Relaxed crystal structures

Pt7Cu2 (P-31m), relaxed in r2SCAN:
{"group": "P-31m", "cell": {"a": 4.737, "c": 6.75}, "sites": [["Pt", "1a", 0, 0, 0], ["Pt", "6k", 0.3351, 0, 0.3236], ["Cu", "2c", "1/3", "2/3", 0]]}

BaPt4Cu (P-6m2), relaxed in r2SCAN:
{"group": "P-6m2", "cell": {"a": 5.557, "c": 4.214}, "sites": [["Ba", "1a", 0, 0, 0], ["Cu", "1c", "1/3", "2/3", 0], ["Pt", "1e", "2/3", "1/3", 0], ["Pt", "3k", 0.4958, 0.5042, 0.5]]}

Pt3CuSn4 (P-3m1), relaxed in r2SCAN:
{"group": "P-3m1", "cell": {"a": 4.138, "c": 10.731}, "sites": [["Cu", "1a", 0, 0, 0], ["Pt", "2c", 0, 0, 0.2424], ["Pt", "1b", 0, 0, 0.5], ["Sn", "2d", "1/3", "2/3", 0.1207], ["Sn", "2d", "2/3", "1/3", 0.3726]]}

Pt4CuB2 (P-3m1), relaxed in r2SCAN:
{"group": "P-3m1", "cell": {"a": 2.906, "c": 12.181}, "sites": [["Cu", "1a", 0, 0, 0], ["Pt", "2d", "1/3", "2/3", 0.171], ["B", "2d", "2/3", "1/3", 0.2877], ["Pt", "2d", "1/3", "2/3", 0.4008]]}

WPt2 (P63/mmc), relaxed in r2SCAN:
{"group": "P6_3/mmc", "cell": {"a": 2.818, "c": 13.486}, "sites": [["W", "2b", 0, 0, 0.25], ["Pt", "4f", "1/3", "2/3", 0.0897]]}

LiPt3Cu (P3m1), relaxed in r2SCAN:
{"group": "P3m1", "cell": {"a": 2.705, "c": 11.061}, "sites": [["Cu", "1a", 0, 0, 0], ["Pt", "1b", "1/3", "2/3", 0.195], ["Li", "1a", 0, 0, 0.3916], ["Pt", "1b", "1/3", "2/3", 0.5803], ["Pt", "1c", "2/3", "1/3", 0.8087]]}

Pt3Cu2 (P3m1), relaxed in r2SCAN:
{"group": "P3m1", "cell": {"a": 2.714, "c": 10.964}, "sites": [["Cu", "1a", 0, 0, 0], ["Pt", "1b", "1/3", "2/3", 0.1953], ["Cu", "1a", 0, 0, 0.3917], ["Pt", "1b", "1/3", "2/3", 0.585], ["Pt", "1c", "2/3", "1/3", 0.8075]]}

Pt4Cu3 (P63/mmc), relaxed in r2SCAN:
{"group": "P6_3/mmc", "cell": {"a": 2.711, "c": 30.56}, "sites": [["Pt", "4f", "1/3", "2/3", 0.0407], ["Cu", "4f", "2/3", "1/3", 0.1102], ["Pt", "4e", 0, 0, 0.18], ["Cu", "2c", "1/3", "2/3", 0.25]]}

LiPt5Cu3 (P-3m1), relaxed in r2SCAN:
{"group": "P-3m1", "cell": {"a": 5.434, "c": 19.408}, "sites": [["Pt", "1a", 0, 0, 0], ["Pt", "3e", 0.5, 0, 0], ["Li", "2d", "1/3", "2/3", 0.1094], ["Cu", "6i", 0.8336, 0.1664, 0.1092], ["Pt", "2d", "2/3", "1/3", 0.2181], ["Pt", "6i", 0.1665, 0.8335, 0.2182], ["Li", "2c", 0, 0, 0.3293], ["Cu", "6i", 0.4978, 0.5022, 0.3279], ["Pt", "2d", "2/3", "1/3", 0.4341], ["Pt", "6i", 0.1669, 0.8331, 0.4373]]}

LiPt5Cu3 (P-3m1), relaxed in PBEsol:
{"group": "P-3m1", "cell": {"a": 5.403, "c": 19.321}, "sites": [["Pt", "1a", 0, 0, 0], ["Pt", "3e", 0.5, 0, 0], ["Li", "2d", "1/3", "2/3", 0.1096], ["Cu", "6i", 0.8336, 0.1664, 0.1094], ["Pt", "2d", "2/3", "1/3", 0.2186], ["Pt", "6i", 0.1666, 0.8334, 0.2187], ["Li", "2c", 0, 0, 0.3297], ["Cu", "6i", 0.4982, 0.5018, 0.3285], ["Pt", "2d", "2/3", "1/3", 0.4351], ["Pt", "6i", 0.1669, 0.8331, 0.4383]]}

Li2Pt8Cu5 (P2/m), relaxed in r2SCAN:
{"group": "P2/m", "cell": {"a": 4.706, "b": 2.712, "c": 32.309, "beta": 92.85}, "sites": [["Cu", "1a", 0, 0, 0], ["Cu", "1e", 0.5, 0.5, 0], ["Pt", "2m", 0.6889, 0, 0.0665], ["Pt", "2n", 0.1887, 0.5, 0.0658], ["Li", "2m", 0.3808, 0, 0.1319], ["Cu", "2n", 0.8803, 0.5, 0.1319], ["Pt", "2m", 0.0716, 0, 0.1971], ["Pt", "2n", 0.5712, 0.5, 0.198], ["Cu", "2m", 0.7643, 0, 0.2641], ["Cu", "2n", 0.2564, 0.5, 0.264], ["Pt", "2m", 0.117, 0, 0.3307], ["Pt", "2n", 0.6156, 0.5, 0.33], ["Li", "2m", 0.4668, 0, 0.3973], ["Cu", "2n", 0.9713, 0.5, 0.3961], ["Pt", "2m", 0.8182, 0, 0.46], ["Pt", "2n", 0.3174, 0.5, 0.4626]]}

Li4Pt21Cu14 (C2/m), relaxed in r2SCAN:
{"group": "C2/m", "cell": {"a": 4.706, "b": 8.144, "c": 27.981, "beta": 93.25}, "sites": [["Pt", "2a", 0, 0, 0], ["Pt", "4g", 0, 0.333, 0], ["Li", "4i", 0.3551, 0, 0.0758], ["Cu", "8j", 0.3543, 0.3347, 0.0759], ["Pt", "4i", 0.7143, 0, 0.1517], ["Pt", "8j", 0.7134, 0.333, 0.1514], ["Cu", "4i", 0.0775, 0, 0.2283], ["Cu", "8j", 0.0705, 0.3357, 0.2282], ["Pt", "4i", 0.7669, 0, 0.3049], ["Pt", "8j", 0.7659, 0.333, 0.3048], ["Li", "4i", 0.4593, 0, 0.3816], ["Cu", "8j", 0.459, 0.3333, 0.3807], ["Pt", "4i", 0.1511, 0, 0.4557], ["Pt", "8j", 0.1513, 0.3333, 0.4557]]}

Pt5Cu3Zn (P-3m1), relaxed in r2SCAN:
{"group": "P-3m1", "cell": {"a": 5.471, "c": 19.4}, "sites": [["Pt", "1a", 0, 0, 0], ["Pt", "3e", 0.5, 0, 0], ["Zn", "2d", "1/3", "2/3", 0.1096], ["Cu", "6i", 0.8337, 0.1663, 0.1096], ["Pt", "2d", "2/3", "1/3", 0.2183], ["Pt", "6i", 0.1668, 0.8332, 0.219], ["Zn", "2c", 0, 0, 0.3299], ["Cu", "6i", 0.5011, 0.4989, 0.329], ["Pt", "2d", "2/3", "1/3", 0.4379], ["Pt", "6i", 0.167, 0.833, 0.4372]]}

LiPt5Cu3 (P-31m), relaxed in r2SCAN:
{"group": "P-31m", "cell": {"a": 4.705, "c": 12.969}, "sites": [["Pt", "1a", 0, 0, 0], ["Li", "2c", "1/3", "2/3", 0], ["Pt", "6k", 0.3332, 0, 0.1719], ["Cu", "6k", 0.6618, 0, 0.336], ["Pt", "1b", 0, 0, 0.5], ["Pt", "2d", "1/3", "2/3", 0.5]]}

LiPt5Cu3 (Pmmm), relaxed in r2SCAN:
{"group": "Pmmm", "cell": {"a": 8.212, "b": 8.21, "c": 3.651}, "sites": [["Pt", "1a", 0, 0, 0], ["Li", "2i", 0.3326, 0, 0], ["Cu", "2m", 0, 0.3366, 0], ["Cu", "4y", 0.3348, 0.3347, 0], ["Pt", "4z", 0.1722, 0.1703, 0.5], ["Pt", "2p", 0.5, 0.1656, 0.5], ["Pt", "2l", 0.1683, 0.5, 0.5], ["Pt", "1h", 0.5, 0.5, 0.5]]}
